Relaxed structures: Pnma SrCO3(100) on P63/mmc WSe2(0001)

2 cells of SrCO3(100) on 9 of WSe2(0001), with [01-1] along [11-20]; the film is strained by +2.0% and −3.1% in the plane and +1.2% along its normal. The learned potential PET-MAD placed the film on the substrate, for up to three pairs of terminations. DFT then relaxed up to 6 Å on each side of the interface, with the rest of the substrate held and the rest of the film rigid, and the same atoms of each slab alone.

The interface (28 C, 84 O, 72 Se, 28 Sr and 36 W atoms), relaxed in r2SCAN+rVV10:
248
Lattice="9.8979 0 0 -4.949 8.5719 0 0 0 60.48" pbc="T T F"
Se 1.656 0.946 7.394
Se 4.955 0.946 7.394
Se 8.255 0.946 7.394
Se 0.006 3.803 7.394
Se 3.306 3.803 7.394
Se 6.605 3.803 7.394
Se -1.643 6.66 7.394
Se 1.656 6.66 7.394
Se 4.955 6.66 7.394
W 0.004 1.898 9.057
W 3.303 1.898 9.057
W 6.602 1.898 9.057
W -1.646 4.755 9.057
W 1.653 4.755 9.057
W 4.953 4.755 9.057
W -3.296 7.613 9.057
W 0.004 7.613 9.057
W 3.303 7.613 9.057
Se 1.654 0.945 10.717
Se 4.953 0.945 10.717
Se 8.252 0.945 10.717
Se 0.004 3.802 10.717
Se 3.303 3.802 10.717
Se 6.603 3.802 10.717
Se -1.646 6.66 10.717
Se 1.653 6.66 10.717
Se 4.953 6.66 10.717
Se 0 1.905 14.034
Se 3.299 1.905 14.034
Se 6.599 1.905 14.034
Se -1.65 4.762 14.034
Se 1.65 4.762 14.034
Se 4.949 4.762 14.034
Se -3.299 7.619 14.034
Se 0 7.619 14.034
Se 3.299 7.619 14.034
W 1.65 0.952 15.7
W 4.949 0.952 15.7
W 8.248 0.952 15.7
W 0 3.81 15.7
W 3.299 3.81 15.7
W 6.599 3.81 15.7
W -1.65 6.667 15.7
W 1.65 6.667 15.7
W 4.949 6.667 15.7
Se 0 1.905 17.366
Se 3.299 1.905 17.366
Se 6.599 1.905 17.366
Se -1.65 4.762 17.366
Se 1.65 4.762 17.366
Se 4.949 4.762 17.366
Se -3.299 7.619 17.366
Se 0 7.619 17.366
Se 3.299 7.619 17.366
Se 1.65 0.952 20.575
Se 4.949 0.952 20.575
Se 8.248 0.952 20.575
Se 0 3.81 20.575
Se 3.299 3.81 20.575
Se 6.599 3.81 20.575
Se -1.65 6.667 20.575
Se 1.65 6.667 20.575
Se 4.949 6.667 20.575
W 0 1.905 22.241
W 3.299 1.905 22.241
W 6.599 1.905 22.241
W -1.65 4.762 22.241
W 1.65 4.762 22.241
W 4.949 4.762 22.241
W -3.299 7.619 22.241
W 0 7.619 22.241
W 3.299 7.619 22.241
Se 1.65 0.952 23.908
Se 4.949 0.952 23.908
Se 8.248 0.952 23.908
Se 0 3.81 23.908
Se 3.299 3.81 23.908
Se 6.599 3.81 23.908
Se -1.65 6.667 23.908
Se 1.65 6.667 23.908
Se 4.949 6.667 23.908
Se -0.344 2.099 27.218
Se 2.972 2.093 27.214
Se 6.259 2.093 27.238
Se -1.99 4.957 27.219
Se 1.309 4.962 27.217
Se 4.616 4.95 27.208
Se -3.629 7.812 27.208
Se -0.333 7.819 27.237
Se 2.955 7.818 27.226
W 7.914 1.147 28.898
W 1.313 1.151 28.874
W 4.604 1.151 28.908
W -0.341 4.006 28.88
W 2.958 4.001 28.874
W 6.262 4.006 28.888
W -1.988 6.859 28.888
W 1.313 6.858 28.897
W 4.612 6.861 28.87
Se 4.604 4.961 30.524
Se -3.644 7.818 30.523
Se -0.33 2.107 30.551
Se 2.943 2.11 30.554
Se 6.262 2.107 30.568
Se 1.309 4.946 30.551
Se -1.988 4.957 30.56
Se -0.343 7.809 30.568
Se 2.971 7.807 30.561
O 0.439 0.646 33.416
O 2.676 0.635 33.424
O 4.063 3.024 33.44
O 2.935 4.955 33.414
C 1.555 0.002 33.457
C 4.052 4.311 33.459
O 5.163 4.949 33.585
O -3.388 7.293 33.589
Sr 1.65 2.823 34.224
Sr 4.096 7.123 34.284
Sr 6.414 2.935 34.362
Sr -1.015 7.221 34.357
O 7.575 0.684 35.119
O -0.943 3.032 35.089
C -0.933 4.314 35.137
O 0.175 4.959 35.078
O 1.507 7.331 35.121
C 6.465 0.041 35.157
O 5.346 0.692 35.168
O -2.051 4.964 35.184
C 1.561 0.027 36.315
O 1.558 1.308 36.293
O 2.93 3.655 36.305
C 4.033 4.31 36.316
O 4.022 5.59 36.344
O 5.158 3.671 36.373
O -4.495 7.951 36.356
O -2.264 7.959 36.371
Sr 8.96 1.446 37.17
Sr 1.53 5.723 37.169
Sr 4.013 1.476 37.262
Sr 6.489 5.761 37.255
O 0.187 3.633 38.129
O 2.66 7.919 38.131
C 6.499 0 38.177
O 6.509 1.285 38.168
O -2.042 3.652 38.169
C -0.924 4.287 38.177
O -0.914 5.571 38.17
O 0.431 7.939 38.167
C 1.484 0.088 39.209
O 2.511 0.857 39.198
O 4.118 3.106 39.218
C 3.959 4.374 39.209
O 4.986 5.143 39.198
O -3.306 7.392 39.218
O 0.306 0.596 39.273
O 2.781 4.882 39.273
Sr 1.503 2.908 40.243
Sr 6.455 2.911 40.179
Sr -0.968 7.197 40.179
Sr 3.978 7.194 40.243
C 6.434 0.088 41.211
O 5.258 0.601 41.153
O 7.463 0.853 41.213
O -0.833 3.106 41.206
C -0.989 4.374 41.211
O -2.166 4.887 41.153
O 0.04 5.139 41.213
O 1.641 7.392 41.206
O 1.393 1.257 42.213
O 3.001 3.507 42.193
C 4.027 4.276 42.202
O 3.867 5.543 42.213
O -4.422 7.793 42.193
C -3.396 8.562 42.202
O 5.208 3.771 42.259
O -2.216 8.057 42.259
Sr 4.007 1.455 43.237
Sr 8.956 1.452 43.171
Sr 1.532 5.738 43.171
Sr 6.482 5.741 43.237
O 0.258 3.764 44.144
O 2.732 8.05 44.144
O 6.346 1.259 44.19
O -1.949 3.507 44.217
C -0.92 4.276 44.204
O -1.078 5.545 44.19
O 0.526 7.793 44.217
C 1.554 8.562 44.204
C 1.484 0.088 45.196
O 2.511 0.857 45.185
O 4.118 3.106 45.204
C 3.959 4.374 45.196
O 4.986 5.143 45.185
O -3.306 7.392 45.204
O 0.306 0.596 45.26
O 2.781 4.882 45.26
Sr 1.503 2.908 46.229
Sr 6.455 2.911 46.166
Sr -0.968 7.197 46.166
Sr 3.978 7.194 46.229
O 5.258 0.601 47.14
O -2.166 4.887 47.14
C 6.434 0.088 47.197
O 7.463 0.853 47.2
O -0.833 3.106 47.193
C -0.989 4.374 47.197
O 0.04 5.139 47.2
O 1.641 7.392 47.193
O 1.556 1.281 48.244
O 2.907 3.649 48.244
C 4.023 4.284 48.234
O 4.03 5.567 48.244
O -4.517 7.934 48.244
C -3.4 8.57 48.234
O 5.134 3.633 48.278
O -2.289 7.919 48.278
Sr 8.96 1.475 49.146
Sr 1.537 5.761 49.146
Sr 4.01 1.44 49.251
Sr 6.484 5.726 49.251
O 0.202 3.676 50.033
O 2.676 7.962 50.033
C 6.501 0.029 50.112
O 6.497 1.307 50.115
O -2.023 3.661 50.107
C -0.923 4.315 50.112
O -0.927 5.593 50.115
O 0.451 7.947 50.107
O 0.413 0.681 51.218
O 2.888 4.967 51.218
C 1.531 0.028 51.265
O 2.635 0.673 51.324
O 3.993 3.036 51.318
C 4.005 4.314 51.265
O 5.109 4.959 51.324
O -3.43 7.321 51.318
Sr 1.444 2.942 52.014
Sr 3.918 7.228 52.014
Sr 6.615 2.813 52.218
Sr -0.808 7.099 52.218
C 6.534 0.003 53.042
O 7.65 0.638 52.973
O -0.883 3.005 52.975
C -0.89 4.289 53.042
O 0.227 4.924 52.973
O 1.592 7.291 52.975
O 5.417 0.649 53.078
O -2.006 4.935 53.078

The strained slab of Pnma SrCO3(100) alone (28 C, 84 O and 28 Sr atoms), relaxed in r2SCAN+rVV10:
140
Lattice="9.8979 0 0 -4.949 8.5719 0 0 0 33.6" pbc="T T F"
O 0.433 0.672 6.943
O 2.907 4.958 6.943
C 1.549 0.028 6.974
O 2.669 0.663 7.032
O 4.033 3.026 7.04
C 4.024 4.314 6.974
O 5.144 4.949 7.032
O -3.39 7.312 7.04
Sr 1.643 2.83 7.8
Sr 4.118 7.116 7.8
Sr 6.358 2.968 7.978
Sr -1.065 7.254 7.978
C 6.452 0.051 8.743
O 7.558 0.697 8.684
O -0.985 3.057 8.693
C -0.972 4.337 8.743
O 0.135 4.983 8.684
O 1.489 7.343 8.693
O 5.332 0.704 8.79
O -2.092 4.99 8.79
C 1.529 0.047 9.897
O 1.525 1.327 9.893
O 2.901 3.678 9.905
C 4.003 4.333 9.897
O 4 5.613 9.893
O -4.523 7.964 9.905
O 5.128 3.693 9.973
O -2.295 7.979 9.973
Sr 8.93 1.458 10.748
Sr 1.507 5.744 10.748
Sr 3.985 1.496 10.858
Sr 6.459 5.781 10.858
O 0.16 3.65 11.726
O 2.635 7.935 11.725
C 6.473 0.017 11.774
O 6.483 1.302 11.768
O -2.07 3.67 11.767
C -0.951 4.303 11.774
O -0.94 5.588 11.768
O 0.405 7.956 11.767
C 1.455 0.107 12.806
O 2.481 0.876 12.795
O 4.088 3.125 12.814
C 3.929 4.393 12.806
O 4.956 5.162 12.795
O -3.336 7.411 12.814
O 0.276 0.615 12.87
O 2.751 4.902 12.87
Sr 1.473 2.928 13.839
Sr 6.426 2.93 13.776
Sr -0.998 7.216 13.776
Sr 3.948 7.213 13.839
O 5.228 0.62 14.75
O -2.196 4.906 14.75
C 6.404 0.107 14.807
O 7.433 0.873 14.81
O -0.863 3.125 14.803
C -1.019 4.393 14.807
O 0.01 5.158 14.81
O 1.611 7.411 14.803
C 1.523 0.009 15.799
O 1.363 1.276 15.809
O 2.971 3.527 15.79
C 3.998 4.295 15.799
O 3.837 5.562 15.809
O -4.452 7.812 15.79
O 5.178 3.79 15.855
O -2.246 8.076 15.855
Sr 3.977 1.474 16.833
Sr 8.926 1.472 16.768
Sr 1.502 5.758 16.768
Sr 6.452 5.76 16.833
O 0.228 3.783 17.74
O 2.702 8.069 17.74
C 6.473 0.009 17.8
O 6.316 1.278 17.787
O -1.979 3.527 17.813
C -0.95 4.295 17.8
O -1.108 5.564 17.787
O 0.496 7.812 17.813
C 1.455 0.107 18.793
O 2.481 0.876 18.781
O 4.088 3.125 18.801
C 3.929 4.393 18.793
O 4.956 5.162 18.781
O -3.336 7.411 18.801
O 0.276 0.615 18.856
O 2.751 4.902 18.856
Sr 1.473 2.928 19.826
Sr 6.426 2.93 19.762
Sr -0.998 7.216 19.762
Sr 3.948 7.213 19.826
O 5.228 0.62 20.736
O -2.196 4.906 20.736
C 6.404 0.107 20.794
O 7.433 0.873 20.797
O -0.863 3.125 20.789
C -1.019 4.393 20.794
O 0.01 5.158 20.797
O 1.611 7.411 20.789
C 1.519 0.017 21.831
O 1.526 1.3 21.84
O 2.877 3.668 21.841
C 3.993 4.303 21.831
O 4 5.586 21.84
O -4.547 7.954 21.841
O 5.104 3.652 21.875
O -2.319 7.938 21.875
Sr 8.93 1.494 22.743
Sr 1.507 5.78 22.743
Sr 3.98 1.459 22.847
Sr 6.454 5.745 22.847
O 0.172 3.695 23.63
O 2.646 7.981 23.63
C 6.471 0.048 23.709
O 6.467 1.326 23.712
O -2.053 3.68 23.704
C -0.953 4.334 23.709
O -0.957 5.612 23.712
O 0.421 7.966 23.704
O 0.384 0.7 24.814
O 2.858 4.986 24.814
C 1.501 0.047 24.861
O 2.605 0.692 24.92
O 3.963 3.055 24.915
C 3.975 4.333 24.861
O 5.079 4.978 24.92
O -3.46 7.341 24.915
Sr 1.414 2.962 25.611
Sr 3.888 7.247 25.611
Sr 6.586 2.832 25.814
Sr -0.838 7.118 25.814
C 6.504 0.022 26.639
O 7.621 0.657 26.57
O -0.913 3.024 26.572
C -0.92 4.308 26.639
O 0.197 4.943 26.57
O 1.562 7.31 26.572
O 5.388 0.668 26.674
O -2.036 4.954 26.674
